Relaxed structures from a DFT study of an N vacancy near the interface of pseudomorphic Al0.5Ga0.5N on GaN(0001)

They can include metastable forms and reference structures, such as a clean host or a free molecule. Learned potentials proposed many of the starting structures, and made any amorphous part.

A periodic cell (Al40Ga120N159, net moment 1 μB), relaxed in HSE06:
319
Lattice="12.7344 0 0 0 11.0283 0 0 0 25.6158" pbc="T T T"
N 0.002 1.84 0.724
N 3.182 1.838 0.68
N 6.37 1.84 0.725
N 9.549 1.838 0.68
N 1.59 4.595 0.68
N 4.778 4.597 0.725
N 7.958 4.595 0.68
N 11.145 4.597 0.724
N 3.186 7.355 0.725
N 6.366 7.352 0.68
N 9.553 7.354 0.725
N 12.733 7.352 0.68
N 1.594 10.111 0.724
N 4.774 10.109 0.68
N 7.962 10.111 0.726
N 11.141 10.109 0.681
Ga 1.597 0.923 1.346
Ga 4.771 0.917 1.333
Ga 7.965 0.923 1.348
Ga 11.138 0.917 1.334
Ga 0.005 3.68 1.347
Ga 3.179 3.674 1.333
Ga 6.374 3.68 1.347
Ga 9.547 3.674 1.334
Ga 1.587 6.432 1.333
Ga 4.782 6.438 1.346
Ga 7.955 6.431 1.334
Ga 11.148 6.437 1.347
Ga 3.189 9.195 1.346
Ga 6.363 9.188 1.334
Ga 9.557 9.194 1.348
Ga 12.73 9.189 1.334
N 1.596 0.923 3.301
N 4.777 0.921 3.294
N 7.965 0.923 3.304
N 11.143 0.921 3.295
N 0.005 3.68 3.302
N 3.186 3.678 3.294
N 6.374 3.68 3.302
N 9.553 3.677 3.295
N 1.593 6.437 3.294
N 4.782 6.438 3.301
N 7.961 6.435 3.295
N 11.147 6.437 3.302
N 0.001 9.193 3.295
N 3.188 9.196 3.302
N 6.369 9.192 3.295
N 9.556 9.194 3.304
Ga 0.002 1.84 3.93
Ga 3.188 1.84 3.932
Ga 6.37 1.84 3.931
Ga 9.556 1.842 3.937
Ga 1.597 4.599 3.931
Ga 4.78 4.598 3.927
Ga 7.965 4.598 3.935
Ga 11.145 4.598 3.93
Ga 0.003 7.357 3.933
Ga 3.188 7.357 3.928
Ga 6.373 7.356 3.934
Ga 9.554 7.354 3.933
Ga 1.594 10.113 3.931
Ga 4.78 10.113 3.934
Ga 7.962 10.111 3.932
Ga 11.147 10.114 3.937
N 0.005 1.843 5.889
N 3.189 1.84 5.889
N 6.373 1.842 5.89
N 9.558 1.843 5.896
N 1.601 4.602 5.889
N 4.786 4.601 5.886
N 7.969 4.6 5.894
N 11.149 4.6 5.889
N 0.003 7.36 5.89
N 3.192 7.361 5.886
N 6.376 7.357 5.892
N 9.559 7.356 5.893
N 1.596 10.116 5.892
N 4.782 10.114 5.892
N 7.966 10.113 5.892
N 11.148 10.116 5.896
Ga 1.594 0.926 6.528
Ga 4.782 0.924 6.524
Ga 7.965 0.923 6.526
Ga 11.151 0.926 6.531
Ga 0.007 3.681 6.52
Ga 3.196 3.679 6.514
Ga 6.376 3.68 6.523
Ga 9.562 3.682 6.53
Ga 1.599 6.445 6.515
Ga 4.782 6.439 6.521
Ga 7.968 6.438 6.527
Ga 11.149 6.435 6.528
Ga 0.006 9.197 6.528
Ga 3.188 9.198 6.525
Ga 6.374 9.195 6.525
Ga 9.557 9.193 6.528
N 1.592 0.932 8.491
N 4.782 0.926 8.482
N 7.966 0.922 8.486
N 11.155 0.93 8.491
N 0.016 3.686 8.476
N 3.204 3.678 8.466
N 6.381 3.681 8.483
N 9.568 3.682 8.489
N 4.784 6.441 8.481
N 7.97 6.439 8.485
N 11.153 6.432 8.49
N 1.601 6.454 8.467
N 0.007 9.199 8.486
N 3.187 9.205 8.486
N 6.374 9.196 8.483
N 9.559 9.192 8.49
Ga 3.19 1.845 9.114
Ga 6.373 1.842 9.118
Ga 9.558 1.843 9.118
Ga 0.005 1.861 9.136
Ga 1.616 4.611 9.078
Ga 4.788 4.601 9.111
Ga 7.974 4.6 9.116
Ga 11.165 4.593 9.134
Ga 0.008 7.36 9.115
Ga 3.192 7.365 9.112
Ga 6.378 7.358 9.115
Ga 9.563 7.352 9.126
Ga 1.593 10.123 9.125
Ga 4.784 10.117 9.116
Ga 7.966 10.111 9.121
Ga 11.151 10.118 9.119
N 1.659 4.638 11.012
N 3.185 1.845 11.073
N 6.369 1.839 11.079
N 9.552 1.839 11.073
N 12.731 1.881 11.106
N 4.798 4.603 11.071
N 7.979 4.598 11.072
N 11.177 4.578 11.102
N 9.568 7.343 11.089
N 0.006 7.359 11.074
N 3.197 7.376 11.073
N 6.382 7.358 11.072
N 1.586 10.13 11.09
N 4.784 10.12 11.073
N 7.964 10.105 11.082
N 11.149 10.119 11.075
Ga 1.579 0.949 11.722
Ga 4.773 0.926 11.715
Ga 7.963 0.918 11.706
Ga 11.143 0.929 11.719
Ga 3.203 3.685 11.69
Ga 6.385 3.681 11.701
Ga 9.566 3.671 11.717
Ga 4.786 6.444 11.697
Ga 7.967 6.431 11.716
Ga 11.163 6.413 11.723
Ga 1.607 6.452 11.691
Ga 3.186 9.213 11.704
Ga 6.368 9.192 11.715
Ga 9.562 9.187 11.708
Ga 12.732 9.194 11.717
Ga 0.096 3.738 11.781
N 4.722 0.908 13.683
N 7.97 0.92 13.662
N 11.072 0.87 13.68
N 1.551 1.001 13.681
N 9.488 3.635 13.678
N 3.168 3.662 13.663
N 6.393 3.69 13.658
N 1.574 6.439 13.664
N 7.926 6.406 13.685
N 11.199 6.361 13.681
N 4.803 6.46 13.655
N 3.195 9.237 13.66
N 6.326 9.171 13.684
N 9.58 9.172 13.665
N 12.693 9.16 13.686
Al 1.638 4.629 14.19
Al 3.155 1.845 14.263
Ga 6.355 1.835 14.276
Al 9.527 1.821 14.267
Ga 12.615 1.919 14.319
Ga 11.167 4.45 14.313
Ga 4.787 4.605 14.273
Al 7.949 4.588 14.266
Ga 9.567 7.309 14.281
Al 12.729 7.333 14.264
Ga 3.192 7.38 14.273
Al 6.367 7.352 14.263
Ga 1.562 10.14 14.279
Al 4.765 10.117 14.264
Ga 7.959 10.093 14.278
Al 11.129 10.089 14.268
N 1.525 4.559 16.09
N 3.138 1.816 16.158
N 9.504 1.81 16.166
N 6.383 1.85 16.235
N 4.789 4.609 16.231
N 7.913 4.569 16.163
N 6.327 7.329 16.16
N 12.692 7.327 16.159
N 3.203 7.364 16.23
N 9.572 7.359 16.238
N 1.61 10.122 16.235
N 4.734 10.087 16.161
N 7.979 10.117 16.237
N 11.099 10.08 16.165
N 0.012 1.834 16.278
N 11.149 4.606 16.273
Al 1.587 0.914 16.804
Ga 4.754 0.911 16.803
Al 7.95 0.914 16.801
Ga 11.112 0.898 16.819
Ga 3.155 3.666 16.786
Al 6.359 3.674 16.8
Ga 9.521 3.659 16.817
Al 12.718 3.666 16.797
Ga 1.569 6.418 16.786
Al 4.772 6.434 16.797
Ga 7.941 6.421 16.806
Al 11.137 6.431 16.804
Al 3.178 9.19 16.797
Ga 6.348 9.18 16.804
Al 9.546 9.183 16.801
Ga 12.716 9.179 16.805
N 1.621 0.932 18.699
N 7.982 0.933 18.696
N 0.031 3.694 18.693
N 3.138 3.657 18.748
N 6.39 3.692 18.694
N 1.553 6.404 18.748
N 4.802 6.449 18.691
N 11.169 6.451 18.699
N 3.209 9.205 18.692
N 9.576 9.204 18.696
N 4.734 0.898 18.762
N 11.098 0.893 18.775
N 9.507 3.65 18.773
N 7.919 6.41 18.765
N 6.327 9.168 18.763
N 12.696 9.167 18.764
Ga 0.001 1.838 19.33
Al 3.169 1.833 19.329
Ga 6.366 1.839 19.334
Al 9.534 1.828 19.34
Al 1.578 4.588 19.333
Ga 4.772 4.596 19.328
Al 7.943 4.588 19.336
Ga 11.143 4.596 19.33
Al 6.354 7.345 19.332
Al 12.723 7.343 19.33
Ga 3.183 7.352 19.327
Ga 9.551 7.352 19.336
Ga 1.593 10.109 19.335
Al 4.761 10.102 19.331
Ga 7.959 10.109 19.335
Al 11.129 10.098 19.337
N 3.144 1.818 21.222
N 9.509 1.814 21.23
N 1.552 4.573 21.224
N 7.917 4.573 21.227
N 6.326 7.329 21.225
N 12.697 7.328 21.223
N 4.735 10.087 21.224
N 11.103 10.084 21.228
N 0.025 1.853 21.293
N 6.392 1.853 21.295
N 4.799 4.61 21.29
N 11.168 4.609 21.293
N 3.208 7.367 21.29
N 9.576 7.367 21.297
N 1.617 10.124 21.295
N 7.984 10.124 21.296
Al 1.592 0.921 21.862
Ga 4.759 0.911 21.862
Al 7.958 0.919 21.867
Ga 11.128 0.91 21.863
Al 0 3.676 21.863
Ga 3.168 3.669 21.864
Al 6.366 3.677 21.864
Ga 9.535 3.668 21.863
Ga 1.578 6.425 21.864
Al 4.775 6.434 21.862
Ga 7.943 6.425 21.864
Al 11.144 6.433 21.863
Al 3.184 9.19 21.863
Ga 6.351 9.182 21.863
Al 9.551 9.19 21.866
Ga 12.72 9.181 21.863
N 1.625 0.939 23.758
N 4.739 0.899 23.821
N 7.991 0.938 23.761
N 11.107 0.898 23.822
N 0.033 3.696 23.759
N 3.147 3.656 23.822
N 6.399 3.696 23.759
N 9.514 3.656 23.822
N 1.556 6.413 23.822
N 7.923 6.413 23.822
N 4.808 6.453 23.758
N 11.176 6.453 23.759
N 3.217 9.209 23.758
N 6.331 9.17 23.822
N 9.583 9.21 23.761
N 12.698 9.169 23.822
Ga 0.003 1.84 24.388
Al 3.178 1.835 24.397
Ga 6.37 1.841 24.389
Al 9.545 1.835 24.397
Al 1.586 4.592 24.397
Ga 4.779 4.598 24.389
Al 7.953 4.592 24.397
Ga 11.146 4.598 24.388
Al 6.361 7.35 24.397
Al 12.729 7.349 24.398
Ga 3.187 7.355 24.389
Ga 9.554 7.354 24.389
Ga 1.595 10.112 24.387
Al 4.77 10.107 24.397
Ga 7.962 10.111 24.39
Al 11.137 10.106 24.397

A periodic cell (Al40Ga120N159, charge -1), relaxed in HSE06:
319
Lattice="12.7344 0 0 0 11.0283 0 0 0 25.6158" pbc="T T T"
N 0.002 1.841 0.72
N 3.183 1.838 0.676
N 6.37 1.841 0.723
N 9.549 1.838 0.677
N 1.591 4.596 0.676
N 4.779 4.598 0.721
N 7.958 4.596 0.677
N 11.145 4.598 0.72
N 3.187 7.356 0.721
N 6.367 7.353 0.677
N 9.553 7.355 0.722
N 12.733 7.353 0.677
N 1.594 10.112 0.719
N 4.775 10.11 0.677
N 7.962 10.112 0.725
N 11.141 10.11 0.678
Ga 1.597 0.924 1.343
Ga 4.772 0.918 1.331
Ga 7.966 0.924 1.348
Ga 11.138 0.918 1.332
Ga 0.006 3.681 1.343
Ga 3.18 3.675 1.33
Ga 6.375 3.681 1.345
Ga 9.547 3.675 1.332
Ga 1.588 6.433 1.33
Ga 4.782 6.439 1.343
Ga 7.956 6.432 1.333
Ga 11.148 6.438 1.344
Ga 3.189 9.197 1.344
Ga 6.364 9.19 1.334
Ga 9.558 9.195 1.348
Ga 12.73 9.191 1.331
N 1.599 0.925 3.295
N 4.782 0.923 3.29
N 7.969 0.925 3.302
N 11.146 0.923 3.292
N 0.009 3.683 3.296
N 3.191 3.68 3.289
N 6.38 3.682 3.299
N 9.557 3.679 3.291
N 1.597 6.441 3.289
N 4.786 6.442 3.296
N 7.965 6.437 3.293
N 11.15 6.44 3.297
N 0.003 9.198 3.291
N 3.192 9.201 3.297
N 6.373 9.195 3.293
N 9.56 9.196 3.303
Ga 0.006 1.843 3.93
Ga 3.191 1.841 3.93
Ga 6.374 1.843 3.932
Ga 9.56 1.845 3.94
Ga 1.601 4.603 3.929
Ga 4.786 4.602 3.925
Ga 7.971 4.601 3.938
Ga 11.149 4.601 3.93
Ga 0.005 7.361 3.931
Ga 3.192 7.361 3.925
Ga 6.378 7.359 3.936
Ga 9.559 7.357 3.935
Ga 1.597 10.116 3.933
Ga 4.784 10.116 3.936
Ga 7.966 10.114 3.935
Ga 11.15 10.117 3.94
N 0.011 1.847 5.883
N 3.194 1.84 5.881
N 6.38 1.846 5.888
N 9.565 1.848 5.896
N 1.609 4.608 5.881
N 4.797 4.607 5.877
N 7.979 4.604 5.893
N 11.156 4.604 5.883
N 0.006 7.366 5.883
N 3.201 7.369 5.878
N 6.384 7.361 5.891
N 9.566 7.36 5.892
N 1.6 10.121 5.889
N 4.789 10.119 5.89
N 7.972 10.116 5.892
N 11.153 10.122 5.896
Ga 1.598 0.932 6.535
Ga 4.787 0.929 6.529
Ga 7.973 0.927 6.532
Ga 11.159 0.932 6.541
Ga 0.014 3.686 6.521
Ga 3.207 3.681 6.506
Ga 6.385 3.685 6.527
Ga 9.572 3.686 6.538
Ga 4.788 6.444 6.522
Ga 7.976 6.442 6.533
Ga 11.157 6.437 6.535
Ga 1.605 6.455 6.507
Ga 0.011 9.201 6.534
Ga 3.193 9.205 6.529
Ga 6.38 9.199 6.531
Ga 9.564 9.197 6.536
N 3.226 3.677 8.445
N 1.61 6.475 8.446
N 1.596 0.941 8.491
N 4.79 0.931 8.482
N 7.974 0.925 8.488
N 11.166 0.939 8.494
N 0.031 3.695 8.465
N 6.395 3.685 8.481
N 9.584 3.687 8.491
N 4.792 6.448 8.477
N 7.981 6.443 8.487
N 11.163 6.433 8.491
N 0.013 9.206 8.487
N 3.193 9.216 8.485
N 6.381 9.2 8.485
N 9.568 9.194 8.493
Ga 6.381 1.848 9.125
Ga 9.569 1.849 9.13
Ga 3.194 1.852 9.119
Ga 1.639 4.627 9.052
Ga 4.798 4.606 9.112
Ga 7.989 4.603 9.124
Ga 0.015 7.364 9.122
Ga 3.198 7.374 9.114
Ga 6.387 7.361 9.121
Ga 9.578 7.352 9.14
Ga 1.597 10.135 9.138
Ga 4.79 10.124 9.123
Ga 7.975 10.114 9.13
Ga 11.159 10.127 9.13
Ga 0.015 1.881 9.164
Ga 11.188 4.592 9.16
N 1.726 4.679 10.943
N 6.375 1.843 11.082
N 9.557 1.84 11.077
N 0.001 1.91 11.118
N 3.187 1.851 11.073
N 4.822 4.611 11.066
N 7.995 4.599 11.074
N 11.207 4.57 11.113
N 9.583 7.339 11.099
N 0.013 7.363 11.076
N 3.213 7.399 11.069
N 6.393 7.362 11.074
N 1.587 10.146 11.099
N 4.791 10.13 11.076
N 7.972 10.105 11.087
N 11.154 10.124 11.079
Ga 4.772 0.936 11.721
Ga 7.97 0.92 11.714
Ga 11.157 0.942 11.734
Ga 1.565 0.975 11.747
Ga 3.214 3.7 11.682
Ga 6.399 3.686 11.708
Ga 9.59 3.676 11.73
Ga 7.978 6.431 11.724
Ga 11.181 6.391 11.748
Ga 1.624 6.458 11.684
Ga 4.792 6.45 11.698
Ga 0.002 9.196 11.726
Ga 3.187 9.228 11.712
Ga 6.372 9.196 11.721
Ga 9.572 9.184 11.719
Ga 0.198 3.801 11.875
N 11.037 0.834 13.684
N 4.71 0.91 13.688
N 7.953 0.908 13.669
N 1.511 1.029 13.704
N 9.447 3.62 13.681
N 3.189 3.667 13.655
N 6.385 3.69 13.663
N 11.207 6.312 13.705
N 7.922 6.401 13.691
N 1.59 6.462 13.657
N 4.805 6.466 13.655
N 9.574 9.146 13.674
N 6.32 9.171 13.688
N 12.686 9.152 13.693
N 3.187 9.254 13.667
Al 1.583 4.602 14.081
Ga 6.344 1.836 14.276
Al 9.514 1.811 14.269
Al 3.133 1.856 14.259
Ga 4.777 4.607 14.27
Al 7.941 4.581 14.27
Ga 9.581 7.276 14.285
Al 12.729 7.314 14.261
Ga 3.186 7.387 14.27
Al 6.366 7.35 14.264
Al 4.758 10.122 14.267
Ga 7.958 10.082 14.28
Al 11.12 10.075 14.272
Ga 1.543 10.162 14.28
Ga 12.514 1.991 14.365
Ga 11.184 4.32 14.359
N 1.497 4.544 16.047
N 3.127 1.811 16.161
N 6.373 1.847 16.24
N 9.491 1.802 16.176
N 4.777 4.608 16.234
N 7.897 4.565 16.172
N 6.321 7.326 16.164
N 12.684 7.32 16.163
N 3.196 7.359 16.233
N 9.561 7.353 16.247
N 1.603 10.114 16.241
N 4.727 10.085 16.166
N 7.971 10.112 16.243
N 11.088 10.067 16.174
N -0.001 1.805 16.333
N 11.118 4.608 16.328
Al 1.576 0.905 16.807
Ga 4.742 0.912 16.799
Al 7.94 0.909 16.802
Ga 11.1 0.885 16.829
Ga 3.127 3.67 16.76
Al 6.343 3.671 16.799
Ga 9.505 3.653 16.828
Al 12.698 3.653 16.787
Ga 1.559 6.394 16.759
Al 4.763 6.43 16.793
Ga 7.934 6.415 16.806
Al 11.127 6.424 16.808
Al 3.169 9.184 16.793
Ga 6.34 9.177 16.802
Al 9.537 9.174 16.801
Ga 12.711 9.17 16.801
N 1.62 0.924 18.709
N 7.972 0.928 18.701
N 0.025 3.691 18.698
N 3.127 3.655 18.738
N 6.38 3.688 18.698
N 1.547 6.397 18.738
N 4.796 6.446 18.692
N 11.162 6.454 18.71
N 3.204 9.2 18.693
N 9.567 9.199 18.702
N 4.727 0.895 18.764
N 11.084 0.884 18.791
N 9.492 3.643 18.79
N 7.911 6.406 18.771
N 6.319 9.164 18.767
N 12.691 9.163 18.768
Al 3.163 1.833 19.323
Ga 6.357 1.835 19.331
Al 9.524 1.822 19.343
Ga 12.729 1.833 19.317
Al 1.569 4.584 19.326
Ga 4.759 4.592 19.318
Al 7.932 4.584 19.337
Ga 11.136 4.592 19.319
Ga 3.173 7.345 19.316
Al 6.346 7.341 19.329
Ga 9.544 7.348 19.335
Al 12.72 7.339 19.323
Ga 1.588 10.104 19.332
Al 4.754 10.099 19.327
Ga 7.951 10.104 19.332
Al 11.122 10.091 19.337
N 3.14 1.818 21.221
N 9.502 1.81 21.237
N 1.548 4.571 21.223
N 7.909 4.571 21.231
N 6.321 7.328 21.225
N 12.695 7.325 21.222
N 4.73 10.085 21.223
N 11.098 10.078 21.232
N 0.02 1.85 21.291
N 6.386 1.851 21.296
N 4.792 4.608 21.287
N 11.162 4.607 21.292
N 3.203 7.364 21.286
N 9.569 7.364 21.3
N 1.613 10.12 21.297
N 7.978 10.121 21.298
Al 1.587 0.919 21.855
Ga 4.754 0.91 21.857
Al 7.952 0.916 21.866
Ga 11.125 0.907 21.857
Ga 3.163 3.667 21.858
Al 6.359 3.675 21.86
Ga 9.531 3.667 21.858
Al 12.729 3.673 21.855
Ga 1.574 6.422 21.858
Al 4.769 6.431 21.856
Ga 7.938 6.423 21.861
Al 11.14 6.43 21.857
Al 3.179 9.187 21.858
Ga 6.346 9.18 21.859
Al 9.546 9.187 21.865
Ga 12.717 9.177 21.859
N 1.623 0.938 23.754
N 4.736 0.898 23.819
N 7.987 0.937 23.762
N 11.104 0.897 23.82
N 0.031 3.695 23.755
N 3.145 3.655 23.819
N 6.396 3.695 23.758
N 9.512 3.655 23.82
N 1.554 6.412 23.819
N 7.92 6.412 23.822
N 4.806 6.452 23.755
N 11.174 6.452 23.756
N 3.215 9.208 23.756
N 6.328 9.169 23.82
N 9.58 9.209 23.761
N 12.696 9.168 23.82
Ga 0.001 1.84 24.382
Al 3.175 1.835 24.392
Ga 6.367 1.84 24.386
Al 9.543 1.835 24.393
Al 1.584 4.592 24.392
Ga 4.776 4.597 24.385
Al 7.951 4.592 24.393
Ga 11.144 4.597 24.383
Al 6.359 7.349 24.394
Al 12.727 7.349 24.393
Ga 3.185 7.354 24.384
Ga 9.552 7.353 24.385
Ga 1.593 10.111 24.382
Al 4.768 10.106 24.393
Ga 7.959 10.11 24.388
Al 11.135 10.106 24.394

A periodic cell (Al40Ga120N159, charge -2, net moment 1 μB), relaxed in HSE06:
319
Lattice="12.7344 0 0 0 11.0283 0 0 0 25.6158" pbc="T T T"
N 0.001 1.84 0.714
N 3.182 1.837 0.671
N 6.37 1.84 0.72
N 9.548 1.837 0.673
N 1.59 4.594 0.671
N 4.778 4.597 0.718
N 7.957 4.595 0.674
N 11.144 4.597 0.715
N 3.186 7.354 0.717
N 6.366 7.352 0.675
N 9.552 7.354 0.718
N 12.732 7.352 0.672
N 1.594 10.111 0.714
N 4.774 10.108 0.674
N 7.96 10.111 0.722
N 11.139 10.109 0.674
Ga 1.596 0.922 1.338
Ga 4.771 0.917 1.328
Ga 7.965 0.923 1.345
Ga 11.137 0.917 1.327
Ga 0.004 3.679 1.338
Ga 3.179 3.674 1.325
Ga 6.374 3.68 1.342
Ga 9.546 3.674 1.327
Ga 1.587 6.431 1.325
Ga 4.781 6.438 1.34
Ga 7.955 6.431 1.33
Ga 11.147 6.436 1.339
Ga 3.188 9.195 1.34
Ga 6.363 9.188 1.332
Ga 9.556 9.194 1.344
Ga 12.729 9.189 1.326
N 1.598 0.923 3.289
N 4.782 0.921 3.285
N 7.967 0.923 3.298
N 11.145 0.922 3.285
N 0.007 3.681 3.29
N 3.19 3.678 3.283
N 6.379 3.68 3.294
N 9.555 3.678 3.285
N 1.596 6.439 3.283
N 4.786 6.44 3.292
N 7.964 6.436 3.289
N 11.148 6.438 3.291
N 0.002 9.196 3.283
N 3.191 9.198 3.292
N 6.372 9.193 3.291
N 9.558 9.195 3.298
Ga 0.005 1.841 3.927
Ga 3.191 1.839 3.926
Ga 6.374 1.841 3.933
Ga 9.559 1.843 3.937
Ga 1.6 4.6 3.926
Ga 4.785 4.6 3.924
Ga 7.969 4.599 3.937
Ga 11.148 4.599 3.927
Ga 0.004 7.36 3.927
Ga 3.192 7.359 3.923
Ga 6.376 7.357 3.937
Ga 9.557 7.356 3.934
Ga 1.596 10.114 3.93
Ga 4.783 10.114 3.935
Ga 7.965 10.113 3.936
Ga 11.149 10.116 3.936
N 0.011 1.843 5.876
N 3.196 1.837 5.873
N 6.38 1.845 5.886
N 9.563 1.846 5.888
N 1.608 4.605 5.873
N 4.797 4.605 5.873
N 7.976 4.602 5.888
N 11.154 4.603 5.876
N 0.004 7.365 5.874
N 3.201 7.365 5.872
N 6.382 7.359 5.889
N 9.562 7.359 5.887
N 1.601 10.117 5.882
N 4.788 10.116 5.887
N 7.971 10.116 5.89
N 11.152 10.119 5.888
Ga 1.6 0.928 6.531
Ga 4.787 0.927 6.531
Ga 7.973 0.927 6.537
Ga 11.157 0.93 6.538
Ga 0.012 3.683 6.52
Ga 3.207 3.678 6.504
Ga 6.384 3.684 6.533
Ga 9.57 3.685 6.539
Ga 4.786 6.44 6.527
Ga 7.974 6.439 6.536
Ga 11.155 6.437 6.534
Ga 1.603 6.453 6.504
Ga 0.01 9.199 6.533
Ga 3.192 9.2 6.531
Ga 6.379 9.198 6.534
Ga 9.564 9.197 6.538
N 3.227 3.671 8.435
N 1.606 6.473 8.435
N 1.602 0.933 8.478
N 4.793 0.927 8.48
N 7.976 0.927 8.488
N 11.162 0.935 8.483
N 0.027 3.691 8.455
N 6.394 3.685 8.483
N 9.58 3.686 8.485
N 4.789 6.442 8.478
N 7.977 6.441 8.485
N 11.159 6.436 8.482
N 0.011 9.205 8.48
N 3.195 9.208 8.481
N 6.382 9.198 8.485
N 9.567 9.197 8.489
Ga 1.638 4.622 9.049
Ga 3.195 1.849 9.122
Ga 6.382 1.847 9.132
Ga 9.573 1.851 9.138
Ga 4.791 4.599 9.124
Ga 7.99 4.601 9.135
Ga 0.015 7.362 9.124
Ga 3.192 7.364 9.123
Ga 6.384 7.358 9.127
Ga 9.574 7.354 9.14
Ga 1.599 10.128 9.138
Ga 4.788 10.12 9.128
Ga 7.975 10.116 9.135
Ga 11.161 10.128 9.136
Ga 0.018 1.871 9.155
Ga 11.185 4.594 9.16
N 1.731 4.676 10.925
N 3.195 1.847 11.068
N 6.38 1.843 11.085
N 9.568 1.848 11.082
N 0.013 1.882 11.089
N 4.815 4.601 11.073
N 7.996 4.601 11.082
N 11.198 4.584 11.096
N 0.012 7.363 11.068
N 3.206 7.384 11.072
N 6.387 7.362 11.077
N 9.57 7.353 11.089
N 1.595 10.128 11.087
N 4.791 10.125 11.078
N 7.97 10.114 11.088
N 11.157 10.127 11.082
Ga 4.775 0.934 11.727
Ga 7.982 0.932 11.723
Ga 1.577 0.957 11.748
Ga 11.176 0.95 11.746
Ga 3.191 3.695 11.705
Ga 6.398 3.687 11.718
Ga 9.607 3.688 11.749
Ga 1.609 6.434 11.703
Ga 4.785 6.441 11.705
Ga 7.977 6.436 11.73
Ga 11.172 6.406 11.749
Ga 0.006 9.192 11.732
Ga 3.189 9.211 11.719
Ga 6.374 9.197 11.726
Ga 9.572 9.195 11.723
Ga 0.197 3.781 11.885
N 1.604 0.919 13.688
N 4.738 0.904 13.693
N 7.982 0.941 13.676
N 11.091 0.881 13.698
N 3.154 3.656 13.669
N 6.396 3.699 13.67
N 9.51 3.656 13.701
N 1.562 6.43 13.667
N 7.917 6.416 13.695
N 11.146 6.449 13.688
N 4.804 6.451 13.659
N 3.214 9.205 13.67
N 6.331 9.174 13.693
N 9.568 9.207 13.675
N 12.695 9.16 13.696
Al 1.414 4.511 14.092
Al 3.144 1.84 14.258
Ga 6.361 1.845 14.278
Al 9.562 1.846 14.277
Ga 12.673 2.01 14.341
Ga 4.752 4.591 14.269
Al 7.966 4.591 14.271
Ga 3.169 7.34 14.269
Al 6.357 7.348 14.266
Ga 9.554 7.34 14.287
Al 12.715 7.32 14.261
Ga 1.577 10.114 14.282
Al 4.762 10.111 14.267
Ga 7.959 10.115 14.282
Al 11.138 10.109 14.272
Ga 11.283 4.467 14.355
N 1.501 4.542 16.087
N 3.131 1.803 16.168
N 6.377 1.849 16.246
N 9.498 1.81 16.185
N 4.776 4.603 16.238
N 7.894 4.57 16.175
N 3.194 7.349 16.239
N 6.316 7.327 16.169
N 12.677 7.322 16.171
N 4.728 10.082 16.17
N 7.968 10.123 16.249
N 11.089 10.069 16.177
N 9.549 7.371 16.256
N 1.611 10.099 16.252
N 0.008 1.784 16.362
N 11.096 4.629 16.372
Al 1.581 0.893 16.814
Ga 4.744 0.911 16.797
Al 7.946 0.919 16.802
Ga 11.111 0.888 16.824
Al 12.686 3.649 16.759
Ga 3.119 3.667 16.756
Al 6.342 3.675 16.795
Ga 9.505 3.664 16.826
Ga 1.551 6.384 16.756
Al 4.758 6.423 16.791
Ga 7.933 6.419 16.805
Al 11.115 6.436 16.819
Al 3.172 9.171 16.794
Ga 6.342 9.178 16.801
Al 9.536 9.186 16.803
Ga 12.712 9.169 16.8
N 1.629 0.918 18.721
N 7.971 0.93 18.706
N 0.02 3.688 18.696
N 3.128 3.651 18.747
N 6.379 3.689 18.7
N 1.543 6.399 18.747
N 4.795 6.444 18.695
N 11.157 6.467 18.726
N 3.207 9.195 18.699
N 9.565 9.205 18.708
N 4.731 0.892 18.768
N 11.08 0.883 18.799
N 9.484 3.641 18.8
N 7.908 6.407 18.776
N 6.32 9.163 18.77
N 12.69 9.165 18.775
Al 3.166 1.831 19.322
Ga 6.358 1.837 19.326
Al 9.524 1.824 19.342
Ga 12.729 1.833 19.301
Al 1.564 4.58 19.315
Ga 4.756 4.589 19.314
Al 7.931 4.584 19.336
Ga 11.134 4.593 19.301
Ga 3.171 7.34 19.313
Al 6.344 7.341 19.327
Al 12.72 7.342 19.324
Ga 9.539 7.353 19.336
Ga 1.59 10.101 19.329
Al 4.755 10.098 19.325
Ga 7.95 10.108 19.33
Al 11.122 10.095 19.336
N 3.142 1.816 21.224
N 9.501 1.81 21.24
N 1.547 4.569 21.221
N 7.906 4.572 21.234
N 6.319 7.328 21.226
N 12.694 7.326 21.227
N 4.729 10.084 21.225
N 11.097 10.077 21.235
N 0.02 1.848 21.289
N 6.386 1.851 21.298
N 4.792 4.607 21.29
N 11.16 4.607 21.289
N 3.203 7.362 21.289
N 9.566 7.366 21.305
N 1.614 10.118 21.3
N 7.977 10.122 21.3
Al 1.586 0.918 21.848
Ga 11.126 0.908 21.85
Ga 9.531 3.668 21.849
Al 12.726 3.672 21.844
Al 11.138 6.429 21.849
Ga 4.754 0.909 21.854
Al 7.951 0.917 21.863
Ga 3.161 3.667 21.851
Al 6.357 3.675 21.858
Ga 1.573 6.419 21.852
Al 4.768 6.43 21.853
Ga 7.936 6.424 21.858
Al 3.179 9.185 21.855
Ga 6.346 9.18 21.855
Al 9.544 9.188 21.863
Ga 12.717 9.176 21.856
N 0.029 3.694 23.749
N 1.622 0.937 23.751
N 4.736 0.896 23.818
N 7.986 0.936 23.761
N 11.103 0.897 23.817
N 3.144 3.654 23.817
N 6.395 3.694 23.757
N 9.51 3.655 23.817
N 1.553 6.41 23.817
N 7.918 6.412 23.821
N 4.805 6.451 23.754
N 11.172 6.452 23.753
N 3.215 9.207 23.755
N 6.327 9.168 23.82
N 9.579 9.209 23.761
N 12.695 9.168 23.82
Ga 0 1.839 24.375
Al 3.175 1.834 24.387
Ga 6.366 1.839 24.382
Al 9.543 1.834 24.387
Al 1.582 4.59 24.386
Ga 4.774 4.596 24.38
Al 7.95 4.591 24.389
Ga 11.143 4.596 24.375
Al 6.358 7.348 24.39
Al 12.726 7.347 24.387
Ga 3.184 7.352 24.379
Ga 9.551 7.353 24.38
Ga 1.593 10.111 24.376
Al 4.767 10.105 24.39
Ga 7.958 10.11 24.385
Al 11.134 10.106 24.389
